Relaxed structures from a DFT study of the Σ29 (423)[11-2] symmetric tilt grain boundary in fcc Al

They can include metastable forms and reference structures, such as a clean host or a free molecule. Learned potentials proposed many of the starting structures, and made any amorphous part.

One form of the boundary (Al72), relaxed in r2SCAN:
72
Lattice="4.8924 0 0 1.6308 8.7822 0 0 0 27.4678" pbc="T T T"
Al 4.897 5.904 0.05
Al 2.453 4.551 0.422
Al 4.9 3.182 0.793
Al 2.446 1.819 1.146
Al 4.888 0.445 1.542
Al 4.076 7.861 1.908
Al 1.64 6.521 2.291
Al 4.086 5.154 2.649
Al 1.636 3.808 3.007
Al 4.071 2.412 3.365
Al 1.66 1.072 3.697
Al 5.672 8.492 4.156
Al 3.273 7.099 4.556
Al 5.694 5.814 4.925
Al 3.287 4.371 5.218
Al 0.8 3.013 5.541
Al 3.274 1.699 6.135
Al 0.845 0.383 6.157
Al 1.661 4.775 7.311
Al 4.089 6.091 7.333
Al 1.615 7.404 7.927
Al 4.103 8.762 8.251
Al 4.879 1.423 8.543
Al 2.457 2.708 8.912
Al 4.857 4.101 9.313
Al 2.475 5.463 9.771
Al 4.886 6.804 10.103
Al 2.452 8.199 10.462
Al 3.271 0.763 10.819
Al 0.825 2.13 11.177
Al 3.26 3.47 11.561
Al 5.704 4.836 11.926
Al 3.261 6.21 12.322
Al 5.715 7.573 12.675
Al 1.637 0.16 13.047
Al 4.082 1.513 13.419
Al 1.626 2.879 13.784
Al 4.071 4.231 14.156
Al 1.623 5.6 14.527
Al 4.077 6.963 14.88
Al 1.635 8.337 15.276
Al 2.448 0.921 15.642
Al 4.883 2.261 16.025
Al 2.437 3.629 16.383
Al 4.887 4.974 16.741
Al 2.452 6.37 17.099
Al 4.863 7.711 17.431
Al 0.851 0.29 17.89
Al 3.25 1.683 18.29
Al 0.829 2.968 18.659
Al 3.236 4.411 18.951
Al 5.724 5.769 19.275
Al 3.25 7.083 19.869
Al 5.678 8.399 19.891
Al 4.863 4.008 21.045
Al 2.434 2.692 21.067
Al 4.908 1.378 21.661
Al 2.421 0.02 21.985
Al 1.644 7.359 22.277
Al 4.066 6.074 22.646
Al 1.667 4.681 23.047
Al 4.048 3.32 23.505
Al 1.637 1.979 23.837
Al 4.071 0.583 24.195
Al 3.252 8.02 24.553
Al 5.699 6.652 24.911
Al 3.263 5.312 25.295
Al 0.82 3.946 25.66
Al 3.262 2.572 26.056
Al 0.808 1.209 26.409
Al 4.886 8.622 26.78
Al 2.441 7.27 27.153

One form of the boundary (Al72), relaxed in r2SCAN:
72
Lattice="4.8924 0 0 1.6308 8.7822 0 0 0 27.468" pbc="T T T"
Al 1.624 4.231 0.305
Al 4.072 2.879 0.677
Al 1.636 1.513 1.042
Al 4.084 0.16 1.414
Al 3.269 7.573 1.785
Al 5.708 6.21 2.138
Al 3.257 4.836 2.534
Al 0.814 3.47 2.9
Al 3.271 2.13 3.283
Al 0.825 0.762 3.641
Al 4.898 8.199 3.999
Al 2.44 6.804 4.357
Al 4.922 5.463 4.689
Al 2.41 4.101 5.148
Al 4.904 2.708 5.548
Al 2.433 1.423 5.917
Al 1.656 8.762 6.21
Al 4.061 7.404 6.533
Al 4.107 4.775 7.15
Al 1.643 6.091 7.128
Al 3.291 0.383 8.303
Al 0.827 1.699 8.325
Al 3.246 3.013 8.92
Al 0.841 4.371 9.243
Al 3.248 5.814 9.536
Al 5.719 7.099 9.905
Al 3.226 8.492 10.305
Al 4.106 1.071 10.764
Al 1.625 2.412 11.096
Al 4.083 3.808 11.454
Al 1.64 5.154 11.812
Al 4.086 6.521 12.169
Al 1.629 7.861 12.553
Al 2.442 0.445 12.918
Al 4.892 1.819 13.314
Al 2.454 3.182 13.667
Al 4.899 4.551 14.039
Al 2.451 5.904 14.411
Al 4.888 7.27 14.776
Al 2.44 8.622 15.148
Al 3.254 1.209 15.519
Al 0.816 2.572 15.872
Al 3.266 3.946 16.268
Al 5.709 5.312 16.634
Al 3.252 6.652 17.017
Al 5.698 8.02 17.375
Al 1.625 0.583 17.733
Al 4.083 1.979 18.091
Al 1.602 3.32 18.423
Al 4.113 4.681 18.882
Al 1.62 6.074 19.282
Al 4.091 7.359 19.651
Al 4.867 0.02 19.944
Al 2.462 1.378 20.267
Al 4.88 2.692 20.862
Al 2.416 4.008 20.884
Al 3.232 8.399 22.037
Al 5.696 7.083 22.059
Al 3.277 5.769 22.654
Al 5.682 4.411 22.977
Al 3.275 2.968 23.27
Al 0.804 1.683 23.639
Al 3.297 0.29 24.039
Al 2.417 7.711 24.498
Al 4.898 6.37 24.83
Al 2.441 4.974 25.188
Al 4.883 3.629 25.546
Al 2.437 2.261 25.903
Al 4.894 0.921 26.287
Al 4.081 8.337 26.652
Al 1.631 6.963 27.048
Al 4.07 5.6 27.401

One form of the boundary (Al74), relaxed in r2SCAN:
74
Lattice="4.8924 0 0 1.6308 8.7822 0 0 0 28.3821" pbc="T T T"
Al 1.229 5.224 0.365
Al 3.677 3.867 0.734
Al 1.227 2.497 1.111
Al 3.666 1.135 1.461
Al 2.849 8.545 1.852
Al 5.299 7.18 2.227
Al 2.863 5.835 2.611
Al 5.309 4.463 2.972
Al 2.858 3.118 3.333
Al 0.401 1.722 3.689
Al 2.881 0.381 4.027
Al 2.004 7.801 4.486
Al 4.493 6.407 4.885
Al 2.025 5.118 5.257
Al 4.508 3.678 5.556
Al 2.024 2.318 5.875
Al 4.498 1.001 6.481
Al 3.699 8.467 6.506
Al 2.883 4.076 7.663
Al 5.313 5.392 7.688
Al 2.839 6.709 8.294
Al 5.324 8.069 8.613
Al 1.209 0.727 8.911
Al 3.678 2.016 9.284
Al 1.189 3.41 9.682
Al 3.696 4.772 10.142
Al 1.217 6.113 10.48
Al 3.673 7.509 10.836
Al 4.494 0.072 11.197
Al 2.047 1.444 11.558
Al 4.484 2.788 11.942
Al 2.033 4.154 12.317
Al 4.482 5.526 12.707
Al 2.043 6.888 13.058
Al 4.492 8.259 13.434
Al 0.413 0.833 13.804
Al 2.854 2.196 14.18
Al 5.295 3.558 14.556
Al 2.846 4.915 14.925
Al 5.296 6.285 15.302
Al 2.857 7.647 15.652
Al 3.674 0.237 16.043
Al 1.224 1.603 16.418
Al 3.66 2.947 16.802
Al 1.214 4.319 17.163
Al 3.665 5.664 17.524
Al 6.122 7.06 17.88
Al 3.643 8.401 18.218
Al 4.519 0.981 18.677
Al 2.03 2.375 19.076
Al 4.499 3.665 19.448
Al 2.015 5.104 19.747
Al 4.499 6.464 20.066
Al 2.825 0.316 20.697
Al 2.026 7.782 20.672
Al 1.21 3.39 21.879
Al 3.64 4.707 21.854
Al 3.684 2.073 22.485
Al 1.2 0.713 22.804
Al 5.314 8.056 23.102
Al 2.846 6.766 23.475
Al 5.334 5.372 23.873
Al 2.827 4.01 24.333
Al 5.307 2.669 24.671
Al 2.85 1.273 25.027
Al 2.029 8.71 25.388
Al 4.476 7.338 25.749
Al 2.04 5.994 26.133
Al 4.49 4.628 26.508
Al 2.041 3.256 26.898
Al 4.481 1.894 27.249
Al 2.031 0.524 27.625
Al 6.11 7.949 27.995
Al 3.669 6.587 28.371

One form of the boundary (Al146), relaxed in r2SCAN:
146
Lattice="9.7849 0 0 1.6308 8.7822 0 0 0 28.0168" pbc="T T T"
Al 2.008 8.347 0.1
Al 6.911 8.346 0.071
Al 9.352 6.976 0.443
Al 4.449 6.982 0.452
Al 1.999 5.617 0.781
Al 6.91 5.621 0.809
Al 4.446 4.241 1.184
Al 9.338 4.236 1.193
Al 1.998 2.877 1.582
Al 6.899 2.868 1.563
Al 4.457 1.526 1.957
Al 9.361 1.534 1.997
Al 6.926 0.164 2.304
Al 1.997 0.17 2.354
Al 6.088 7.599 2.641
Al 10.947 7.59 2.727
Al 3.599 6.213 3.006
Al 8.568 6.187 3.076
Al 1.223 4.881 3.348
Al 6.109 4.867 3.335
Al 3.6 3.481 3.797
Al 8.478 3.494 3.829
Al 6.096 2.093 4.233
Al 1.198 2.118 4.336
Al 3.635 0.797 4.599
Al 8.556 0.819 4.678
Al 7.794 8.137 4.806
Al 2.745 8.142 4.953
Al 5.196 6.798 5.126
Al 2.807 5.484 5.747
Al 5.282 4.187 5.779
Al 10.139 4.33 5.767
Al 7.69 5.551 5.799
Al 10.139 7.121 6.096
Al 6.206 8.373 6.921
Al 2.109 0.895 6.993
Al 7.001 0.876 6.961
Al 9.428 2.148 7.223
Al 4.519 2.241 7.42
Al 2.07 3.598 7.752
Al 6.997 3.595 7.768
Al 4.453 5.041 8.163
Al 9.36 5.007 8.189
Al 2.04 6.393 8.375
Al 6.948 6.315 8.531
Al 9.418 7.718 8.8
Al 4.471 7.711 8.887
Al 0.434 0.291 9.185
Al 5.376 0.303 9.344
Al 7.805 1.639 9.597
Al 2.89 1.649 9.65
Al 5.335 3.029 9.997
Al 10.221 3.007 9.962
Al 2.869 4.391 10.353
Al 7.773 4.359 10.39
Al 10.233 5.75 10.722
Al 5.327 5.743 10.76
Al 2.868 7.101 11.1
Al 7.79 7.094 11.111
Al 5.322 8.458 11.485
Al 10.222 8.463 11.464
Al 1.241 1.038 11.838
Al 6.157 1.052 11.872
Al 3.698 2.413 12.222
Al 8.599 2.399 12.218
Al 1.258 3.775 12.575
Al 6.148 3.773 12.604
Al 3.696 5.137 12.971
Al 8.602 5.138 12.97
Al 6.15 6.503 13.349
Al 1.253 6.502 13.355
Al 3.685 7.866 13.713
Al 8.597 7.867 13.725
Al 4.505 0.436 14.079
Al 9.408 0.435 14.108
Al 2.064 1.806 14.452
Al 6.967 1.8 14.461
Al 4.505 3.162 14.818
Al 9.417 3.165 14.79
Al 2.078 4.546 15.201
Al 6.97 4.541 15.193
Al 4.517 5.915 15.572
Al 9.418 5.906 15.591
Al 2.055 7.248 16.006
Al 6.958 7.256 15.965
Al 4.49 8.618 16.313
Al 9.419 8.612 16.363
Al 5.328 1.183 16.649
Al 0.469 1.192 16.735
Al 7.817 2.569 17.015
Al 2.848 2.595 17.084
Al 5.306 3.915 17.343
Al 10.193 3.902 17.357
Al 2.937 5.288 17.838
Al 7.816 5.302 17.805
Al 5.32 6.689 18.241
Al 10.218 6.664 18.345
Al 7.781 7.985 18.608
Al 2.86 7.963 18.687
Al 3.622 0.645 18.814
Al 8.67 0.64 18.961
Al 6.22 1.984 19.134
Al 3.726 3.231 19.807
Al 8.609 3.298 19.756
Al 1.276 4.453 19.775
Al 6.134 4.595 19.788
Al 1.277 1.661 20.104
Al 5.21 0.41 20.929
Al 4.415 7.907 20.969
Al 9.307 7.887 21.001
Al 1.988 6.634 21.231
Al 6.897 6.542 21.428
Al 4.419 5.187 21.777
Al 9.345 5.185 21.761
Al 6.963 3.741 22.172
Al 2.056 3.775 22.197
Al 9.376 2.389 22.383
Al 4.468 2.467 22.539
Al 1.998 1.064 22.809
Al 6.945 1.072 22.896
Al 10.982 8.492 23.194
Al 6.04 8.479 23.353
Al 3.611 7.143 23.605
Al 8.525 7.133 23.659
Al 1.195 5.776 23.97
Al 6.081 5.753 24.005
Al 3.642 4.424 24.398
Al 8.546 4.391 24.362
Al 1.183 3.032 24.73
Al 6.089 3.039 24.768
Al 3.626 1.688 25.119
Al 8.547 1.681 25.108
Al 1.194 0.32 25.472
Al 6.094 0.324 25.493
Al 10.175 7.744 25.846
Al 5.259 7.73 25.88
Al 2.816 6.383 26.226
Al 7.717 6.369 26.23
Al 5.268 5.009 26.612
Al 10.158 5.007 26.584
Al 2.814 3.644 26.979
Al 7.72 3.645 26.979
Al 5.266 2.279 27.358
Al 10.163 2.28 27.364
Al 2.819 0.915 27.733
Al 7.731 0.917 27.721

One form of the boundary (Al74), relaxed in r2SCAN:
74
Lattice="4.8924 0 0 1.6308 8.7822 0 0 0 28.3862" pbc="T T T"
Al 1.604 6.61 0.347
Al 4.071 5.261 0.748
Al 1.615 3.9 1.129
Al 4.047 2.539 1.467
Al 1.661 1.18 1.885
Al 5.738 8.633 2.09
Al 3.196 7.204 2.559
Al 5.684 5.837 3.081
Al 3.24 4.517 3.38
Al 0.711 3.08 3.684
Al 0.756 0.457 4.467
Al 4.845 8.052 4.466
Al 3.17 2.044 4.742
Al 1.737 4.571 5.663
Al 4.153 5.83 5.859
Al 1.682 7.281 6.393
Al 4.023 8.705 6.842
Al 4.867 1.294 7.044
Al 2.471 2.62 7.448
Al 4.92 3.97 7.813
Al 2.501 5.331 8.238
Al 4.911 6.687 8.581
Al 2.446 8.062 8.992
Al 3.287 0.645 9.354
Al 0.838 2.002 9.696
Al 3.284 3.362 10.078
Al 5.726 4.72 10.434
Al 3.279 6.087 10.832
Al 5.72 7.446 11.191
Al 1.648 0.037 11.568
Al 4.098 1.402 11.944
Al 1.65 2.767 12.314
Al 4.092 4.129 12.688
Al 1.641 5.478 13.066
Al 4.092 6.846 13.435
Al 1.63 8.198 13.771
Al 2.471 0.798 14.163
Al 4.919 2.173 14.54
Al 2.452 3.521 14.941
Al 4.908 4.882 15.323
Al 2.476 6.243 15.66
Al 4.862 7.602 16.078
Al 0.785 0.149 16.283
Al 3.327 1.578 16.752
Al 0.839 2.946 17.274
Al 3.283 4.266 17.574
Al 5.812 5.703 17.877
Al 1.678 0.73 18.659
Al 5.767 8.325 18.66
Al 3.353 6.739 18.935
Al 4.786 4.211 19.857
Al 2.37 2.952 20.053
Al 4.841 1.501 20.587
Al 2.5 0.077 21.035
Al 1.656 7.488 21.237
Al 4.052 6.162 21.641
Al 1.604 4.812 22.006
Al 4.023 3.451 22.431
Al 1.612 2.095 22.774
Al 4.077 0.72 23.185
Al 3.236 8.137 23.547
Al 5.685 6.78 23.889
Al 3.239 5.42 24.271
Al 0.797 4.062 24.627
Al 3.244 2.695 25.025
Al 0.803 1.336 25.385
Al 4.875 8.745 25.761
Al 2.425 7.38 26.137
Al 4.873 6.016 26.507
Al 2.432 4.653 26.882
Al 4.882 3.304 27.259
Al 2.431 1.936 27.628
Al 4.893 0.584 27.964
Al 4.052 7.984 28.356

One form of the boundary (Al74), relaxed in r2SCAN:
74
Lattice="4.8924 0 0 1.6308 8.7822 0 0 0 28.382" pbc="T T T"
Al 4.482 5.526 0.002
Al 2.034 4.154 0.393
Al 4.484 2.788 0.768
Al 2.048 1.444 1.152
Al 4.494 0.072 1.513
Al 3.674 7.509 1.874
Al 1.217 6.112 2.23
Al 3.696 4.772 2.567
Al 1.189 3.41 3.027
Al 3.678 2.015 3.426
Al 1.21 0.726 3.798
Al 5.324 8.069 4.097
Al 2.84 6.709 4.416
Al 2.884 4.075 5.047
Al 5.314 5.391 5.022
Al 4.498 1 6.228
Al 3.699 8.466 6.204
Al 2.025 2.318 6.834
Al 4.509 3.678 7.154
Al 2.025 5.117 7.452
Al 4.494 6.407 7.825
Al 2.005 7.801 8.223
Al 2.881 0.381 8.683
Al 0.402 1.721 9.021
Al 2.858 3.118 9.377
Al 5.31 4.463 9.738
Al 2.863 5.835 10.099
Al 5.299 7.179 10.483
Al 2.849 8.545 10.858
Al 3.667 1.135 11.248
Al 1.227 2.497 11.599
Al 3.677 3.867 11.975
Al 1.229 5.224 12.345
Al 3.669 6.587 12.721
Al 6.11 7.95 13.097
Al 2.031 0.524 13.466
Al 4.48 1.894 13.843
Al 2.041 3.256 14.193
Al 4.49 4.628 14.584
Al 2.039 5.994 14.959
Al 4.476 7.339 15.343
Al 2.029 8.71 15.704
Al 2.849 1.273 16.065
Al 5.306 2.67 16.421
Al 2.827 4.011 16.758
Al 5.334 5.373 17.218
Al 2.845 6.767 17.617
Al 5.313 8.056 17.989
Al 1.199 0.713 18.288
Al 3.683 2.073 18.607
Al 1.21 3.391 19.213
Al 3.639 4.707 19.238
Al 2.824 0.316 20.395
Al 2.025 7.782 20.419
Al 4.499 6.465 21.025
Al 2.014 5.104 21.345
Al 4.498 3.665 21.643
Al 2.03 2.376 22.016
Al 4.519 0.982 22.414
Al 3.642 8.402 22.874
Al 6.122 7.061 23.212
Al 3.665 5.664 23.568
Al 1.214 4.319 23.929
Al 3.66 2.948 24.29
Al 1.224 1.603 24.674
Al 3.674 0.237 25.049
Al 2.857 7.647 25.439
Al 5.296 6.285 25.79
Al 2.846 4.915 26.166
Al 5.295 3.558 26.536
Al 2.854 2.196 26.912
Al 0.413 0.833 27.288
Al 4.492 8.258 27.657
Al 2.043 6.888 28.034

The cleaved cell (Al72), relaxed in r2SCAN:
72
Lattice="4.8924 0 0 1.6308 8.7822 0 0 0 40.4678" pbc="T T F"
Al 1.696 4.818 6.957
Al 4.141 6.065 7.265
Al 1.68 7.459 7.665
Al 4.117 8.753 7.99
Al 4.922 1.342 8.326
Al 2.475 2.694 8.564
Al 4.903 4.035 9.039
Al 2.464 5.436 9.498
Al 4.892 6.796 9.864
Al 2.451 8.169 10.235
Al 3.273 0.747 10.563
Al 0.843 2.117 10.91
Al 3.268 3.455 11.277
Al 5.703 4.835 11.664
Al 3.26 6.203 12.064
Al 5.704 7.579 12.435
Al 1.631 0.161 12.802
Al 4.08 1.521 13.173
Al 1.623 2.884 13.533
Al 4.064 4.233 13.907
Al 1.615 5.599 14.29
Al 4.064 6.961 14.643
Al 1.622 8.339 15.026
Al 2.435 0.926 15.395
Al 4.871 2.269 15.787
Al 2.423 3.642 16.151
Al 4.875 4.987 16.509
Al 2.439 6.391 16.873
Al 4.852 7.732 17.201
Al 0.839 0.317 17.663
Al 3.236 1.707 18.05
Al 0.814 2.994 18.417
Al 3.225 4.436 18.711
Al 5.715 5.799 19.04
Al 3.233 7.11 19.645
Al 5.661 8.432 19.664
Al 2.418 2.719 20.822
Al 4.846 4.041 20.804
Al 4.9 1.408 21.427
Al 2.409 0.045 21.757
Al 1.629 7.385 22.051
Al 4.051 6.098 22.418
Al 1.654 4.708 22.805
Al 4.036 3.341 23.267
Al 1.623 2 23.595
Al 4.06 0.596 23.959
Al 3.239 8.033 24.317
Al 5.687 6.66 24.68
Al 3.25 5.317 25.073
Al 0.807 3.948 25.442
Al 3.248 2.57 25.825
Al 0.799 1.208 26.178
Al 4.879 8.624 26.561
Al 2.438 7.275 26.935
Al 4.896 5.912 27.295
Al 2.446 4.552 27.666
Al 4.889 3.187 28.032
Al 2.444 1.812 28.403
Al 4.888 0.444 28.804
Al 4.084 7.847 29.191
Al 1.658 6.508 29.558
Al 4.088 5.138 29.905
Al 1.636 3.777 30.233
Al 4.077 2.405 30.604
Al 1.649 1.045 30.97
Al 5.718 8.426 31.429
Al 3.291 7.085 31.904
Al 5.738 5.733 32.142
Al 3.301 4.362 32.478
Al 0.865 3.067 32.803
Al 3.326 1.674 33.203
Al 0.88 0.427 33.511

The cleaved cell (Al72), relaxed in r2SCAN:
72
Lattice="4.8924 0 0 1.6308 8.7822 0 0 0 40.4678" pbc="T T F"
Al 3.338 5.547 6.824
Al 5.77 6.683 7.058
Al 4.146 0.556 7.751
Al 1.723 1.862 8.095
Al 4.167 3.328 8.29
Al 1.73 4.606 8.803
Al 4.217 6.045 9.299
Al 1.771 7.376 9.578
Al 4.154 8.734 9.962
Al 4.968 1.313 10.307
Al 2.52 2.681 10.655
Al 4.951 4.037 11.027
Al 2.5 5.399 11.421
Al 4.972 6.796 11.825
Al 2.509 8.152 12.189
Al 3.328 0.738 12.532
Al 0.884 2.1 12.909
Al 3.331 3.456 13.274
Al 5.775 4.821 13.645
Al 3.331 6.183 14.037
Al 5.776 7.55 14.413
Al 1.695 0.123 14.773
Al 4.134 1.481 15.149
Al 1.681 2.85 15.504
Al 4.123 4.202 15.87
Al 1.679 5.568 16.253
Al 4.134 6.928 16.613
Al 1.696 8.301 17.009
Al 2.508 0.889 17.381
Al 4.943 2.236 17.767
Al 2.497 3.61 18.12
Al 4.949 4.954 18.474
Al 2.509 6.352 18.838
Al 4.92 7.689 19.172
Al 0.909 0.271 19.632
Al 3.308 1.661 20.027
Al 0.883 2.954 20.393
Al 3.289 4.39 20.693
Al 5.776 5.75 21.013
Al 3.303 7.063 21.607
Al 5.735 8.376 21.636
Al 2.49 2.673 22.815
Al 4.918 3.982 22.789
Al 4.968 1.351 23.41
Al 4.113 8.777 23.73
Al 1.703 7.328 24.017
Al 4.125 6.045 24.394
Al 1.727 4.652 24.803
Al 4.112 3.288 25.263
Al 1.699 1.945 25.595
Al 4.127 0.544 25.944
Al 3.307 7.979 26.296
Al 5.767 6.61 26.663
Al 3.331 5.272 27.06
Al 0.892 3.905 27.428
Al 3.332 2.53 27.816
Al 0.88 1.168 28.17
Al 4.958 8.573 28.539
Al 2.502 7.21 28.94
Al 4.967 5.833 29.324
Al 2.541 4.494 29.697
Al 4.971 3.123 30.047
Al 2.522 1.757 30.383
Al 0.074 0.387 30.749
Al 4.165 7.814 31.102
Al 1.708 6.415 31.566
Al 4.17 5.077 32.034
Al 1.728 3.718 32.288
Al 4.181 2.35 32.632
Al 1.744 1.056 32.958
Al 5.835 8.439 33.342
Al 3.391 7.199 33.644
